Relaxed structures from a DFT study of interstitial H in amorphous Ga-Zn oxide (Ga:Zn = 2:1)

They can include metastable forms and reference structures, such as a clean host or a free molecule. Learned potentials proposed many of the starting structures, and made any amorphous part.

A periodic cell (Ga48HO96Zn24, charge +1), relaxed in HSE06:
169
Lattice="12.835 0 0 0 12.835 0 0 0 12.835" pbc="T T T"
Ga 4.969 2.194 0.03
O 0.985 0.007 0.128
Ga 9.177 8.011 0.077
O 1.387 9.995 0.21
Ga 10.912 3.189 0.267
O 11.472 11.897 0.283
O 9.236 3.696 0.358
O 3.737 8.28 0.416
H 7.243 10.44 0.387
O 6.719 2.47 0.49
O 2.989 5.452 0.682
O 9.379 9.852 0.708
O 9.122 0.353 0.758
Ga 1.859 1.462 0.759
O 10.816 7.185 0.837
O 5.648 5.974 0.882
Ga 3.225 9.979 0.852
O 0.682 7.026 1.016
Ga 0.208 11.149 1.099
O 3.605 1.723 1.156
Ga 7.581 1.117 1.508
Ga 4.09 6.857 1.507
O 8.518 7.083 1.581
O 6.252 12.731 1.601
O 12.007 9.755 1.901
O 11.139 2.555 2.007
Zn 1.617 5.573 1.994
Ga 6.873 6.618 2.081
Zn 10.48 0.575 2.234
Ga 0.075 8.197 2.278
Ga 10.245 9.973 2.384
O 1.092 1.725 2.466
Ga 10.127 6.897 2.613
O 5.552 7.851 2.571
O 3.581 10.617 2.552
O 0.056 4.775 2.688
O 4.994 3.824 2.848
O 0.967 11.63 2.756
O 8.185 2.158 2.876
Zn 3.723 2.335 3.03
Ga 12.679 3.01 2.953
O 9.896 11.646 3
Zn 5.021 12.031 2.954
Zn 9.597 3.459 3.089
O 3.18 6.345 3.11
Zn 6.779 3.477 3.338
O 1.549 8.662 3.278
O 11.832 7.292 3.444
O 9.586 8.636 3.432
O 7.269 5.435 3.45
O 10.226 5.267 3.554
Ga 2.091 10.374 3.649
Ga 0.564 0.334 3.663
O 11.601 0.659 3.891
O 4.5 0.81 3.866
Ga 4.096 4.938 3.967
Ga 5.662 8.991 3.98
O 6.129 10.768 4.018
O 2.746 3.66 4.162
Ga 12.127 5.69 4.305
Zn 2.084 7.306 4.552
O 12.635 3.115 4.802
Ga 10.079 11.956 4.81
O 7.067 8.033 4.884
Ga 8.693 8.915 5.015
O 0.989 5.707 5.134
Ga 6.795 6.161 5.064
O 6.664 2.78 5.18
O 9.649 3.079 5.153
O 4.34 8.992 5.224
O 1.345 0.508 5.278
Ga 5.424 1.395 5.317
Ga 1.389 3.882 5.339
O 5.004 5.848 5.311
O 8.621 10.751 5.329
O 2.128 10.578 5.422
Zn 11.239 1.898 5.56
Zn 9.67 4.963 5.556
Ga 6.911 11.353 5.597
O 11.458 11.245 5.729
O 9.48 0.587 5.821
Ga 8.218 2.031 5.841
O 6.794 0.317 5.984
O 11.309 5.79 6.057
Ga 3.899 10.499 6.237
Ga 2.857 0.686 6.308
O 7.978 5.535 6.31
O 4.215 12.305 6.279
O 4.066 2.105 6.377
O 2.514 7.339 6.439
Zn 4.436 7.456 6.421
O 9.544 8.422 6.506
Zn 0.122 12.29 6.507
O 12.604 8.538 6.654
Zn 11.044 9.674 6.751
Zn 1.474 9.288 6.912
O 1.882 3.946 7.097
O 5.972 10.598 7.052
O 11.894 0.994 7.223
Ga 1.98 5.806 7.345
Ga 12.017 6.95 7.299
Zn 9.971 0.052 7.634
O 8.062 2.845 7.65
O 3.057 10.091 7.837
Zn 5.652 12.458 7.807
O 1.972 0.538 7.937
Ga 7.479 4.632 7.883
Zn 9.051 7.234 7.852
Zn 4.711 2.998 7.971
O 5.55 7.487 7.97
O 0.511 11.058 8.009
O 5.695 4.602 8.316
O 0.517 6.26 8.388
Zn 1.862 2.525 8.532
Zn 5.988 9.285 8.485
O 10.428 11.009 8.481
O 10.847 7.519 8.612
O 8.051 12.598 8.56
O 5.904 1.415 8.732
Ga 2.288 11.621 8.653
O 8.272 5.923 8.929
O 3.039 6.015 8.855
Ga 11.896 1.449 9.001
Ga 7.771 1.577 9.009
Ga 4.857 6.122 8.993
O 10.087 1.417 9.136
Ga 12.089 11.068 9.333
O 4.158 12.222 9.287
O 3.505 2.542 9.49
Ga 8.817 11.193 9.477
O 0.187 2.746 9.6
O 7.729 9.743 9.576
Ga 4.484 1.089 9.941
Ga 1.449 6.524 10.018
O 12.323 12.748 10.131
Ga 11.326 7.945 10.287
O 5.179 9.36 10.406
O 1.992 11.014 10.399
O 12.261 9.621 10.506
Zn 8.224 6.488 10.749
O 2.162 8.108 10.662
Zn 3.95 10.894 10.696
O 8.055 2.027 10.787
O 4.939 6.416 10.809
O 1.638 4.9 10.904
Zn 9.706 1.049 11.01
O 12.604 6.888 11.049
O 9.514 11.903 11.045
Ga 0.33 3.61 11.196
O 9.806 7.629 11.206
Ga 6.86 9.367 11.175
Ga 1.203 9.571 11.196
Zn 3.997 8.018 11.328
O 7.305 4.879 11.45
O 5.056 0.844 11.642
Ga 12.329 0.24 11.937
O 11.379 1.83 11.91
O 4.57 3.765 11.964
Ga 5.656 5.301 12.039
O 7.439 7.893 12.029
Ga 7.884 3.29 12.096
Ga 2.824 4.292 12.168
O 7.118 10.827 12.347
O 1.575 2.863 12.425
O 12.033 4.488 12.4
O 4.107 11.065 12.574
Zn 5.623 12.155 12.738
Ga 12.201 6.365 12.769
Ga 9.575 11.541 12.814

A periodic cell (Ga48HO96Zn24, charge -1), relaxed in r2SCAN:
169
Lattice="12.835 0 0 0 12.835 0 0 0 12.835" pbc="T T T"
Ga 5.04 2.166 0.096
Ga 9.16 7.828 0.067
O 1.181 12.777 0.066
Ga 10.746 3.097 0.285
O 1.418 9.973 0.262
O 3.756 8.281 0.389
O 9.405 1.307 0.47
O 6.763 2.717 0.482
O 2.976 5.46 0.635
O 9.421 9.61 0.597
O 11.586 12.153 0.57
Ga 1.933 1.413 0.797
O 5.642 5.944 0.851
O 10.841 7.141 0.878
Ga 3.27 9.987 0.86
O 0.693 7.053 1.005
Ga 0.277 11.202 1.148
H 8.506 12.06 1.076
O 3.667 1.695 1.235
Ga 7.731 1.356 1.382
O 6.282 0.198 1.476
Ga 4.082 6.841 1.474
O 8.522 6.94 1.59
Zn 10.605 0.443 1.937
Zn 1.608 5.58 1.943
O 12.037 9.792 1.898
O 11.09 2.63 2.072
Ga 6.853 6.571 2.08
Ga 10.232 10.013 2.228
Ga 0.089 8.225 2.271
O 1.049 1.703 2.467
Ga 10.152 6.903 2.638
O 5.54 7.827 2.562
O 3.682 10.612 2.564
O 0.12 4.817 2.791
O 1.054 11.664 2.805
Zn 5.158 12.111 2.848
O 8.175 2.263 2.91
Ga 12.674 3.044 2.922
O 4.987 3.847 2.879
O 9.902 11.672 2.93
Zn 3.755 2.33 3.079
O 3.154 6.349 3.094
Zn 9.658 3.425 3.256
O 1.581 8.692 3.276
Zn 6.761 3.495 3.408
O 9.602 8.668 3.353
O 7.235 5.443 3.493
O 11.877 7.318 3.485
O 10.25 5.289 3.625
Ga 0.539 0.34 3.718
Ga 2.177 10.393 3.661
O 11.556 0.611 3.913
O 4.548 0.788 3.869
Ga 5.664 9.029 3.928
Ga 4.06 4.953 3.981
O 6.183 10.806 3.957
O 2.731 3.642 4.171
Ga 12.153 5.715 4.362
Zn 2.078 7.323 4.544
Ga 10.206 12.052 4.721
O 12.607 3.08 4.799
O 7.077 8.081 4.86
Ga 8.735 8.948 4.952
Ga 6.755 6.214 5.081
O 1.028 5.68 5.243
O 4.349 9.022 5.19
O 1.31 0.576 5.346
O 6.651 2.774 5.251
O 9.66 3.114 5.26
O 4.956 5.885 5.321
O 8.695 10.782 5.293
Ga 5.422 1.354 5.361
Ga 1.373 3.805 5.365
O 2.164 10.629 5.436
Zn 11.237 1.894 5.628
Zn 9.651 5.03 5.599
Ga 6.976 11.35 5.563
O 11.481 11.315 5.794
O 9.505 0.595 5.856
Ga 8.221 2.021 5.893
O 6.832 0.302 5.995
O 11.312 5.816 6.097
Ga 3.939 10.527 6.244
O 7.927 5.519 6.296
O 4.246 12.343 6.318
Ga 2.846 0.687 6.368
O 4.042 2.12 6.365
O 2.472 7.409 6.438
Zn 4.388 7.494 6.414
O 9.56 8.419 6.46
O 12.593 8.583 6.605
Zn 0.128 12.352 6.64
Zn 11.026 9.726 6.77
Zn 1.473 9.312 6.9
O 5.985 10.572 7.002
O 1.831 3.901 7.128
Ga 1.89 5.811 7.274
Ga 11.982 7.027 7.313
O 11.808 1.002 7.357
O 8.107 2.822 7.705
Zn 9.966 12.806 7.661
O 3.077 10.081 7.831
Ga 7.475 4.614 7.883
Zn 9.024 7.335 7.882
O 5.526 7.441 7.94
Zn 5.738 12.417 7.853
O 1.942 0.488 7.98
Zn 4.707 2.97 7.969
O 0.5 11.028 8.083
O 5.681 4.581 8.291
O 0.464 6.274 8.374
Zn 5.983 9.24 8.432
O 10.416 10.961 8.515
Zn 1.806 2.537 8.611
O 10.834 7.667 8.618
O 7.987 12.491 8.557
O 5.924 1.4 8.718
Ga 2.306 11.58 8.706
O 2.976 5.965 8.794
O 8.33 5.916 8.869
Ga 7.821 1.51 9.047
Ga 4.794 6.08 8.965
Ga 11.796 1.414 9.17
O 4.192 12.194 9.316
O 9.989 1.237 9.375
Ga 12.065 11.028 9.414
O 3.503 2.504 9.473
O 7.746 9.552 9.476
Ga 8.766 11.086 9.5
O 0.142 2.721 9.627
Ga 4.523 1.081 9.967
Ga 1.39 6.419 10.029
O 12.301 12.688 10.239
Ga 11.323 7.906 10.337
O 5.122 9.269 10.332
O 2.047 10.932 10.438
O 12.258 9.58 10.587
Zn 8.228 6.38 10.714
O 2.101 8.025 10.671
Zn 4.015 10.871 10.741
O 7.908 1.894 10.84
O 4.809 6.346 10.793
O 1.565 4.781 10.887
O 12.567 6.791 11.063
Ga 6.809 9.223 11.113
O 9.451 11.692 11.121
O 7.153 4.816 11.185
O 9.803 7.468 11.204
Zn 9.511 0.835 11.309
Zn 3.933 7.979 11.295
Ga 1.211 9.52 11.252
Ga 0.236 3.433 11.357
O 5.084 0.844 11.67
O 11.731 1.984 11.932
Ga 12.407 0.267 12.04
Ga 7.906 3.347 11.951
O 4.546 3.707 11.977
Ga 5.61 5.251 12.005
O 7.402 7.751 11.981
O 6.991 10.776 12.044
Ga 2.806 4.253 12.133
O 1.656 2.798 12.461
O 12.12 4.426 12.645
O 4.135 11.114 12.612
O 9.365 4.108 12.65
Ga 8.672 11.14 12.708
Zn 5.744 12.108 12.704
Ga 12.198 6.273 12.812

A periodic cell (Ga48HO96Zn24, charge -1), relaxed in HSE06:
169
Lattice="12.835 0 0 0 12.835 0 0 0 12.835" pbc="T T T"
Ga 5.029 2.178 0.078
Ga 9.158 7.835 0.064
O 1.189 12.79 0.069
Ga 10.759 3.097 0.28
O 1.416 9.983 0.251
O 3.753 8.287 0.398
O 9.395 1.293 0.469
O 6.754 2.702 0.465
O 2.974 5.472 0.642
O 9.421 9.61 0.599
O 11.605 12.156 0.564
Ga 1.935 1.423 0.801
O 5.64 5.958 0.851
O 10.828 7.129 0.874
Ga 3.267 9.994 0.852
O 0.672 7.048 1.01
Ga 0.275 11.197 1.146
H 8.526 12.054 1.099
O 3.668 1.714 1.227
Ga 7.725 1.356 1.376
O 6.301 0.177 1.48
Ga 4.083 6.849 1.478
O 8.516 6.953 1.587
Zn 10.597 0.428 1.922
O 12.032 9.786 1.886
Zn 1.604 5.594 1.951
O 11.099 2.634 2.064
Ga 6.851 6.578 2.077
Ga 10.23 10.007 2.229
Ga 0.078 8.225 2.27
O 1.051 1.699 2.47
Ga 10.143 6.901 2.631
O 5.544 7.83 2.567
O 3.659 10.62 2.553
O 0.125 4.804 2.801
O 1.035 11.656 2.806
O 8.171 2.278 2.888
Ga 12.676 3.035 2.928
O 4.99 3.854 2.887
O 9.916 11.663 2.936
Zn 5.167 12.111 2.857
Zn 3.764 2.338 3.077
O 3.162 6.352 3.097
Zn 9.667 3.417 3.247
O 1.563 8.687 3.278
Zn 6.765 3.503 3.41
O 9.602 8.665 3.355
O 7.237 5.451 3.486
O 11.864 7.316 3.473
O 10.248 5.292 3.621
Ga 2.164 10.387 3.648
Ga 0.534 0.337 3.716
O 11.557 0.612 3.913
O 4.558 0.796 3.867
Ga 5.674 9.021 3.937
Ga 4.066 4.96 3.981
O 6.176 10.797 3.966
O 2.743 3.653 4.187
Ga 12.141 5.723 4.353
Zn 2.069 7.316 4.545
Ga 10.197 12.052 4.724
O 12.63 3.06 4.801
O 7.089 8.076 4.858
Ga 8.739 8.951 4.951
Ga 6.768 6.213 5.075
O 6.665 2.756 5.243
O 1.006 5.691 5.229
O 4.367 9.015 5.202
O 1.316 0.539 5.338
O 9.667 3.106 5.255
O 4.974 5.885 5.312
O 8.681 10.781 5.28
Ga 5.43 1.352 5.357
Ga 1.372 3.834 5.355
O 2.169 10.596 5.421
Zn 11.243 1.888 5.627
Zn 9.658 5.018 5.595
Ga 6.967 11.343 5.57
O 11.466 11.318 5.796
O 9.496 0.593 5.855
Ga 8.23 2.024 5.896
O 6.819 0.29 6
O 11.31 5.821 6.094
Ga 3.93 10.515 6.238
O 7.93 5.511 6.291
O 4.233 12.326 6.302
Ga 2.847 0.678 6.358
O 4.052 2.1 6.37
O 2.481 7.383 6.436
Zn 4.397 7.481 6.412
O 9.556 8.43 6.462
O 12.593 8.576 6.623
Zn 0.116 12.355 6.643
Zn 11.031 9.723 6.769
Zn 1.473 9.31 6.894
O 5.983 10.574 7.01
O 1.837 3.916 7.117
Ga 1.905 5.808 7.296
Ga 11.992 7.016 7.315
O 11.803 1.006 7.366
O 8.098 2.821 7.704
Zn 9.964 12.818 7.672
O 3.067 10.088 7.825
Zn 5.706 12.421 7.832
Ga 7.475 4.617 7.879
Zn 9.041 7.329 7.881
O 1.947 0.488 7.968
Zn 4.715 2.965 7.973
O 5.517 7.442 7.951
O 0.493 11.039 8.086
O 5.684 4.585 8.289
O 0.474 6.274 8.38
Zn 5.984 9.241 8.442
O 10.419 10.965 8.531
Zn 1.808 2.538 8.603
O 10.843 7.644 8.621
O 8.015 12.506 8.56
O 5.921 1.388 8.72
Ga 2.298 11.582 8.698
O 2.983 5.966 8.811
O 8.329 5.913 8.864
Ga 7.813 1.51 9.044
Ga 4.799 6.079 8.972
Ga 11.799 1.418 9.178
O 4.179 12.198 9.312
O 10 1.259 9.387
Ga 12.067 11.034 9.419
O 3.505 2.495 9.465
O 7.738 9.576 9.488
Ga 8.771 11.096 9.505
O 0.149 2.717 9.634
Ga 4.518 1.075 9.962
Ga 1.389 6.421 10.038
O 12.299 12.69 10.246
Ga 11.323 7.905 10.336
O 5.124 9.273 10.345
O 2.038 10.926 10.425
O 12.26 9.577 10.577
Zn 8.238 6.374 10.713
O 2.1 8.024 10.681
Zn 4.003 10.869 10.73
O 7.904 1.905 10.827
O 4.82 6.349 10.795
O 1.565 4.788 10.898
O 12.568 6.8 11.066
Ga 6.809 9.237 11.12
O 9.431 11.697 11.131
O 7.157 4.82 11.208
O 9.812 7.466 11.208
Ga 1.208 9.52 11.245
Zn 9.497 0.836 11.304
Zn 3.936 7.974 11.303
Ga 0.242 3.437 11.358
O 5.073 0.85 11.665
O 11.749 1.986 11.941
Ga 12.424 0.273 12.041
Ga 7.905 3.342 11.951
O 4.536 3.724 11.982
Ga 5.611 5.257 12.011
O 7.416 7.763 11.967
Ga 2.799 4.266 12.148
O 6.988 10.775 12.068
O 1.653 2.815 12.476
O 9.367 4.082 12.65
O 12.112 4.433 12.628
O 4.131 11.111 12.6
Ga 8.667 11.139 12.718
Zn 5.733 12.113 12.705
Ga 12.187 6.275 12.807

A periodic cell (Ga48HO96Zn24, charge -1), relaxed in r2SCAN:
169
Lattice="12.835 0 0 0 12.835 0 0 0 12.835" pbc="T T T"
Ga 9.166 7.988 0.124
Ga 10.88 3.182 0.254
O 1.357 9.968 0.27
O 9.229 3.75 0.427
O 3.689 8.308 0.464
O 11.562 12.1 0.46
O 6.689 2.275 0.638
Ga 1.881 1.459 0.736
O 3.025 5.457 0.654
O 9.357 9.816 0.715
O 8.88 0.222 0.831
O 5.668 6.045 0.848
O 10.856 7.207 0.894
O 0.715 7.05 0.966
Ga 3.167 10.002 0.963
O 3.619 1.758 1.131
Ga 0.203 11.181 1.126
Ga 4.091 6.872 1.526
O 6.05 12.556 1.515
O 8.539 7.078 1.64
Zn 10.613 0.399 1.853
Zn 1.62 5.556 1.929
O 12.044 9.73 1.893
O 11.091 2.417 1.973
H 6.227 11.71 1.972
Ga 7.536 0.841 2.069
Ga 6.861 6.675 2.11
Ga 0.064 8.154 2.281
Ga 10.278 9.983 2.338
O 1.011 1.737 2.385
O 0.037 4.785 2.563
O 5.487 7.85 2.619
Ga 10.169 6.919 2.687
O 3.357 10.625 2.711
O 0.917 11.783 2.749
Ga 12.624 3.03 2.843
O 8.111 2.377 2.941
Zn 3.822 2.53 2.902
O 5.025 4.084 2.852
O 10.231 11.681 2.962
Zn 9.604 3.49 3.061
O 3.085 6.406 3.093
Zn 6.774 3.659 3.386
O 1.453 8.713 3.381
O 10.241 5.252 3.543
O 11.917 7.191 3.5
O 9.65 8.676 3.485
Zn 4.48 12.056 3.47
O 7.278 5.594 3.556
O 6.083 10.851 3.646
O 4.822 1.095 3.658
Ga 0.608 0.448 3.766
Ga 1.812 10.462 3.788
Ga 4.039 5.073 4.019
Ga 5.599 9.108 3.958
O 2.794 3.691 4.108
O 11.672 0.659 4.168
Ga 7.41 12.158 4.198
Ga 12.198 5.52 4.362
Zn 1.948 7.278 4.555
O 12.501 3.318 4.693
Ga 10.255 12.161 4.748
O 7.006 8.205 4.885
Ga 8.617 9.144 4.992
O 8.633 10.984 5.013
O 1.599 1.319 5.074
Ga 6.723 6.346 5.133
O 9.68 3.218 5.209
O 1.082 5.553 5.213
O 4.256 9.132 5.213
Ga 5.519 1.573 5.262
O 6.691 3.006 5.309
Ga 1.456 3.393 5.305
O 4.924 5.996 5.365
O 1.284 11.021 5.419
Zn 9.583 5.116 5.501
O 3.912 12.092 5.464
Zn 11.236 2.019 5.642
O 6.802 0.342 5.784
O 9.475 0.726 5.856
Ga 8.271 2.187 5.872
O 11.275 5.817 6.044
Ga 2.896 0.598 6.187
O 11.16 11.452 6.163
O 4.167 1.933 6.446
O 7.935 5.689 6.363
O 2.342 7.439 6.429
Ga 4.229 10.559 6.415
Zn 4.245 7.587 6.46
O 9.312 8.623 6.575
O 12.447 8.598 6.625
Zn 0.131 12.206 6.6
Zn 1.314 9.401 6.789
Zn 10.896 9.701 6.937
O 1.814 3.768 7.059
Ga 1.797 5.709 7.116
O 12.043 1.072 7.214
Ga 11.927 6.991 7.288
O 5.822 10.627 7.311
Zn 10.05 12.684 7.535
O 2.925 10.129 7.624
Zn 6.452 12.395 7.554
O 1.94 0.368 7.747
O 8.12 2.926 7.723
Ga 7.458 4.691 7.903
Zn 8.876 7.374 7.893
Zn 4.809 2.911 7.987
O 5.409 7.506 7.983
O 0.434 10.979 8.147
O 5.666 4.581 8.308
O 0.423 6.197 8.308
Zn 1.874 2.393 8.471
O 10.742 7.561 8.602
Zn 5.897 9.261 8.629
O 8.154 12.522 8.556
O 6.059 1.292 8.686
O 2.934 5.926 8.665
O 10.415 10.839 8.662
Ga 2.236 11.53 8.679
Ga 4.738 6.075 8.943
Ga 11.882 1.405 9.005
O 8.17 6.008 8.979
O 10.064 1.29 9.118
Ga 7.945 1.591 9.06
O 3.993 12.097 9.321
O 3.54 2.38 9.397
Ga 12.064 10.985 9.504
O 0.221 2.663 9.621
O 7.711 9.624 9.612
Ga 8.8 11.089 9.574
Ga 4.561 0.92 9.799
Ga 1.438 6.447 9.895
O 12.29 12.719 10.177
Ga 11.269 7.869 10.302
O 1.92 10.849 10.417
O 5.121 9.315 10.528
O 2.139 7.99 10.672
O 12.208 9.519 10.652
O 1.664 4.861 10.85
O 4.826 6.318 10.788
Zn 8.183 6.396 10.841
Zn 3.852 10.857 10.798
O 8.142 1.981 10.87
O 12.572 6.786 10.997
Zn 9.748 0.916 11.069
O 9.517 11.812 11.132
Ga 0.338 3.592 11.188
O 9.799 7.478 11.279
Ga 6.832 9.346 11.267
Ga 1.169 9.429 11.284
Zn 3.958 7.95 11.394
O 5.075 0.8 11.547
O 7.297 4.746 11.515
O 11.367 1.83 11.9
Ga 12.392 0.266 11.976
O 4.584 3.714 11.952
Ga 5.651 5.264 12.038
Ga 2.847 4.281 12.144
O 7.417 7.84 12.077
O 7.104 10.904 12.196
Ga 7.838 3.141 12.288
O 1.573 2.895 12.443
O 12.03 4.47 12.402
Zn 5.62 12.076 12.538
O 4.009 11.097 12.665
O 1.159 0.001 12.81
Ga 5.007 2.111 12.813
Ga 12.194 6.355 12.764
Ga 8.785 11.424 12.782

A periodic cell (Ga48HO96Zn24, charge -1), relaxed in HSE06:
169
Lattice="12.835 0 0 0 12.835 0 0 0 12.835" pbc="T T T"
Ga 9.157 8.003 0.122
Ga 10.875 3.195 0.239
O 9.253 3.825 0.342
O 1.38 9.988 0.258
O 3.696 8.324 0.473
O 11.602 12.11 0.463
O 6.601 2.622 0.572
O 3.014 5.484 0.636
Ga 1.888 1.489 0.712
O 9.369 9.822 0.718
O 5.657 6.038 0.818
O 8.927 0.173 0.93
O 10.845 7.2 0.878
O 0.696 7.056 0.959
Ga 3.182 10.016 0.969
O 3.615 1.814 1.096
Ga 0.219 11.173 1.12
Ga 4.098 6.873 1.512
O 8.535 7.078 1.629
O 6.174 12.633 1.57
Zn 10.689 0.381 1.879
Zn 1.622 5.581 1.921
O 12.056 9.724 1.879
O 11.111 2.438 1.955
H 6.207 11.776 2.027
Ga 6.864 6.634 2.073
Ga 0.057 8.146 2.282
Ga 10.294 9.97 2.334
Ga 7.738 0.607 2.357
O 1.01 1.735 2.368
O 0.052 4.792 2.567
O 5.503 7.815 2.613
Ga 10.168 6.895 2.658
O 3.322 10.606 2.726
O 0.905 11.786 2.746
O 8.161 2.331 2.835
Ga 12.644 3.043 2.822
O 5.006 4.042 2.845
Zn 3.822 2.486 2.905
O 10.258 11.651 2.994
Zn 9.631 3.46 3.074
O 3.102 6.394 3.085
Zn 6.768 3.559 3.224
O 1.428 8.699 3.398
O 10.24 5.243 3.537
O 7.27 5.516 3.489
O 11.906 7.178 3.481
O 9.666 8.651 3.459
Zn 4.446 11.993 3.541
O 4.761 1.034 3.692
O 6.071 10.803 3.655
Ga 0.611 0.458 3.755
Ga 1.768 10.451 3.786
Ga 4.043 5.044 3.999
Ga 5.622 9.05 3.964
O 2.794 3.676 4.106
O 11.666 0.653 4.151
Ga 12.205 5.525 4.351
Ga 7.371 12.036 4.353
Zn 1.968 7.259 4.549
O 12.518 3.308 4.67
Ga 10.25 12.149 4.762
O 7.042 8.135 4.85
Ga 8.65 9.07 4.973
O 8.659 10.905 5.048
O 1.593 1.304 5.072
Ga 6.74 6.268 5.067
O 6.739 2.886 5.216
O 9.732 3.211 5.209
O 1.08 5.541 5.206
O 4.305 9.101 5.235
Ga 5.53 1.503 5.261
Ga 1.457 3.414 5.296
O 4.945 5.96 5.335
O 1.231 11.004 5.41
Zn 9.612 5.115 5.498
O 3.85 12.034 5.489
Zn 11.276 2.01 5.631
O 6.676 0.178 5.823
O 9.408 0.704 5.841
Ga 8.32 2.235 5.884
O 11.292 5.824 6.039
Ga 2.896 0.594 6.182
O 11.135 11.484 6.202
O 7.926 5.619 6.317
O 4.187 1.905 6.442
O 2.367 7.406 6.417
Ga 4.23 10.521 6.438
Zn 4.274 7.538 6.45
O 9.357 8.577 6.55
O 12.443 8.607 6.633
Zn 0.131 12.212 6.621
Zn 1.301 9.42 6.791
Zn 10.894 9.714 6.949
O 1.819 3.77 7.049
Ga 1.801 5.705 7.118
O 12.046 1.091 7.21
Ga 11.932 7.001 7.284
O 5.793 10.599 7.365
Zn 10.012 12.694 7.538
O 2.907 10.126 7.634
Zn 6.403 12.369 7.646
O 1.941 0.36 7.741
O 8.101 2.934 7.716
Ga 7.446 4.71 7.9
Zn 8.913 7.38 7.898
Zn 4.799 2.904 7.986
O 5.396 7.497 8.003
O 0.43 10.991 8.169
O 5.656 4.583 8.293
O 0.427 6.208 8.296
Zn 1.859 2.389 8.463
O 10.764 7.573 8.61
O 8.141 12.537 8.584
O 6.05 1.299 8.713
O 2.925 5.921 8.67
Zn 5.872 9.239 8.683
O 10.399 10.837 8.691
Ga 2.245 11.532 8.689
O 8.176 6.026 8.946
Ga 11.872 1.411 8.997
Ga 4.725 6.068 8.951
O 10.059 1.299 9.093
Ga 7.925 1.605 9.065
O 3.991 12.12 9.347
O 3.526 2.373 9.38
Ga 12.052 11 9.511
O 0.203 2.667 9.615
Ga 8.794 11.111 9.606
O 7.692 9.664 9.655
Ga 4.552 0.941 9.83
Ga 1.429 6.464 9.883
O 12.268 12.732 10.178
Ga 11.268 7.896 10.31
O 1.933 10.861 10.426
O 5.108 9.353 10.571
O 2.127 7.998 10.67
O 12.214 9.539 10.656
O 1.624 4.882 10.833
O 4.829 6.353 10.777
Zn 8.174 6.452 10.815
O 8.155 2.024 10.855
Zn 3.852 10.912 10.852
Zn 9.749 0.948 11.049
O 12.562 6.809 10.995
Ga 0.319 3.606 11.173
O 9.498 11.849 11.157
O 9.788 7.525 11.269
Ga 1.172 9.442 11.276
Ga 6.815 9.398 11.308
O 7.281 4.816 11.427
Zn 3.949 7.963 11.395
O 5.08 0.843 11.571
O 4.511 3.766 11.843
O 11.365 1.832 11.901
Ga 12.404 0.283 11.972
Ga 5.634 5.257 12.006
Ga 2.805 4.323 12.125
O 7.419 7.887 12.083
Ga 7.836 3.236 12.235
O 7.099 10.947 12.237
O 1.548 2.927 12.435
O 12.028 4.48 12.39
Zn 5.642 12.163 12.623
O 4.05 11.136 12.719
O 1.176 0.035 12.782
Ga 4.992 2.217 12.774
Ga 12.185 6.359 12.751
Ga 8.787 11.435 12.808
